Relaxed structures from a DFT study of RuO3(OH) adsorbed on Ru/Si-terminated CsCl-type RuSi(110)

They can include metastable forms and reference structures, such as a clean host or a free molecule. Learned potentials proposed many of the starting structures, and made any amorphous part.

A slab (HO4Ru33Si32, net moment 0.8 μB), relaxed in rev-vdW-DF2 with the first 32 atoms held:
70
Lattice="10.1525 0 0 -3.3842 9.5719 0 0 0 22.5" pbc="T T F"
Ru 0.846 1.196 6
Si 3.384 1.196 6
Ru 5.922 1.196 6
Si 8.46 1.196 6
Si 0 3.59 6
Ru 2.538 3.59 6
Si 5.076 3.59 6
Ru 7.614 3.59 6
Ru -0.846 5.982 6
Si 1.692 5.982 6
Ru 4.23 5.982 6
Si 6.768 5.982 6
Si -1.692 8.375 6
Ru 0.846 8.375 6
Si 3.384 8.375 6
Ru 5.922 8.375 6
Si 0 0 8.072
Ru 2.538 0 8.072
Si 5.076 0 8.072
Ru 7.614 0 8.072
Ru -0.846 2.393 8.072
Si 1.692 2.393 8.072
Ru 4.23 2.393 8.072
Si 6.768 2.393 8.072
Si -1.692 4.786 8.072
Ru 0.846 4.786 8.072
Si 3.384 4.786 8.072
Ru 5.922 4.786 8.072
Ru -2.538 7.179 8.072
Si 0 7.179 8.072
Ru 2.538 7.179 8.072
Si 5.076 7.179 8.072
Ru 2.526 3.601 9.996
Ru 7.58 3.555 10.045
Ru -0.833 5.99 9.988
Ru 4.272 6.025 10.041
Ru 0.885 8.42 10.041
Ru 0.834 1.166 10.058
Ru 5.901 1.221 10.127
Si -0.047 3.542 10.139
Si 1.736 6.032 10.141
Ru 5.951 8.371 10.117
Si 3.351 1.223 10.215
Si 8.451 1.181 10.2
Si 5.017 3.604 10.224
Si 6.813 5.948 10.223
Si -1.669 8.328 10.203
Si 3.39 8.383 10.187
Ru 0.809 4.792 11.984
Ru 9.299 2.404 12.099
Ru 2.543 7.162 12.107
Ru 4.223 9.552 12.134
Ru 4.134 2.422 12.179
Si 6.767 2.417 12.235
Ru 5.889 4.768 12.175
Ru -2.481 7.1 12.175
Si 5.071 7.141 12.232
Ru -0.843 9.502 12.153
Si 1.662 9.544 12.238
Si -3.365 9.551 12.237
Si 1.687 2.288 12.739
Si -0.024 7.065 12.744
Si 3.286 4.737 12.86
Si 8.423 4.762 12.897
O 1.102 2.664 14.275
O -1.179 4.465 14.447
Ru 0.808 4.574 14.388
O 2.743 4.936 14.434
O 0.402 6.718 14.442
H -0.237 6.998 15.128

A slab (HO4Ru33Si32), relaxed in rev-vdW-DF2 with the first 32 atoms held:
70
Lattice="10.1525 0 0 -3.3842 9.5719 0 0 0 22.5" pbc="T T F"
Ru 0.846 1.196 6
Si 3.384 1.196 6
Ru 5.922 1.196 6
Si 8.46 1.196 6
Si 0 3.59 6
Ru 2.538 3.59 6
Si 5.076 3.59 6
Ru 7.614 3.59 6
Ru -0.846 5.982 6
Si 1.692 5.982 6
Ru 4.23 5.982 6
Si 6.768 5.982 6
Si -1.692 8.375 6
Ru 0.846 8.375 6
Si 3.384 8.375 6
Ru 5.922 8.375 6
Si 0 0 8.072
Ru 2.538 0 8.072
Si 5.076 0 8.072
Ru 7.614 0 8.072
Ru -0.846 2.393 8.072
Si 1.692 2.393 8.072
Ru 4.23 2.393 8.072
Si 6.768 2.393 8.072
Si -1.692 4.786 8.072
Ru 0.846 4.786 8.072
Si 3.384 4.786 8.072
Ru 5.922 4.786 8.072
Ru -2.538 7.179 8.072
Si 0 7.179 8.072
Ru 2.538 7.179 8.072
Si 5.076 7.179 8.072
Ru 0.841 1.19 10.084
Ru 5.938 1.216 10.091
Ru 2.538 3.567 10.109
Ru 7.617 3.578 10.12
Ru -0.847 5.949 10.072
Ru 4.172 5.988 10.087
Si 6.772 5.981 10.143
Ru 0.822 8.346 10.07
Ru 5.926 8.33 10.051
Si -1.714 8.361 10.136
Si 8.502 1.214 10.158
Si 0.004 3.584 10.196
Si 5.05 3.594 10.201
Si 1.7 5.976 10.205
Si 3.31 8.358 10.206
Si 3.447 1.188 10.266
Ru 2.466 0.019 12.146
Ru -0.823 2.348 12.149
Ru 0.828 4.804 12.139
Ru 5.917 4.875 12.093
Ru -2.509 7.164 12.091
Si 0.014 7.213 12.129
Ru 4.34 9.53 12.051
Ru 4.157 2.451 12.212
Si -1.671 4.817 12.205
Ru 2.582 7.195 12.207
Si 1.621 2.4 12.263
Si 6.705 2.547 12.282
Si 3.385 4.833 12.264
Si 5.142 7.23 12.258
Si 6.778 9.521 12.265
Si 0.793 9.544 13.632
O 7.627 2.584 13.722
O 2.105 8.574 13.922
Ru 6.74 0.765 14.063
O 4.839 1.433 14.131
O 8.04 0.566 15.392
H 8.544 1.407 15.474

A slab (HO4Ru33Si32, net moment 0.8 μB), relaxed in rev-vdW-DF2 with the first 32 atoms held:
70
Lattice="10.1525 0 0 -3.3842 9.5719 0 0 0 22.5" pbc="T T F"
Ru 0.846 1.196 6
Si 3.384 1.196 6
Ru 5.922 1.196 6
Si 8.46 1.196 6
Si 0 3.59 6
Ru 2.538 3.59 6
Si 5.076 3.59 6
Ru 7.614 3.59 6
Ru -0.846 5.982 6
Si 1.692 5.982 6
Ru 4.23 5.982 6
Si 6.768 5.982 6
Si -1.692 8.375 6
Ru 0.846 8.375 6
Si 3.384 8.375 6
Ru 5.922 8.375 6
Si 0 0 8.072
Ru 2.538 0 8.072
Si 5.076 0 8.072
Ru 7.614 0 8.072
Ru -0.846 2.393 8.072
Si 1.692 2.393 8.072
Ru 4.23 2.393 8.072
Si 6.768 2.393 8.072
Si -1.692 4.786 8.072
Ru 0.846 4.786 8.072
Si 3.384 4.786 8.072
Ru 5.922 4.786 8.072
Ru -2.538 7.179 8.072
Si 0 7.179 8.072
Ru 2.538 7.179 8.072
Si 5.076 7.179 8.072
Ru 5.891 1.148 10.039
Ru 0.832 1.205 9.996
Ru 7.615 3.575 9.989
Ru -0.827 6.027 10.047
Ru 5.896 8.323 10.041
Si 8.429 1.142 10.138
Ru 2.566 3.614 10.056
Si 0.032 3.651 10.138
Ru 4.248 5.956 10.12
Ru 0.816 8.388 10.126
Si 3.348 1.222 10.216
Si 5.131 3.582 10.204
Si 1.705 5.998 10.201
Si 6.815 5.953 10.224
Si -1.726 8.427 10.224
Si 3.379 8.367 10.186
Ru -0.857 2.426 11.982
Ru 7.624 0.009 12.101
Ru 0.837 4.789 12.099
Ru 2.556 7.194 12.135
Si 5.09 0.037 12.237
Ru 2.477 0.081 12.179
Ru 4.294 2.414 12.155
Ru 6.027 4.75 12.176
Si 3.407 4.775 12.239
Ru -2.535 7.221 12.176
Si -0.024 7.176 12.235
Si 5.11 7.197 12.233
Si 1.784 2.433 12.755
Si 6.867 2.439 12.751
Si 0.005 0.107 12.859
Si -1.68 4.84 12.887
O 1.247 2.819 14.302
O 9.741 0.546 14.424
Ru -0.662 2.509 14.387
O -1.165 4.429 14.421
O 7.336 2.237 14.472
H 7.048 1.405 14.895
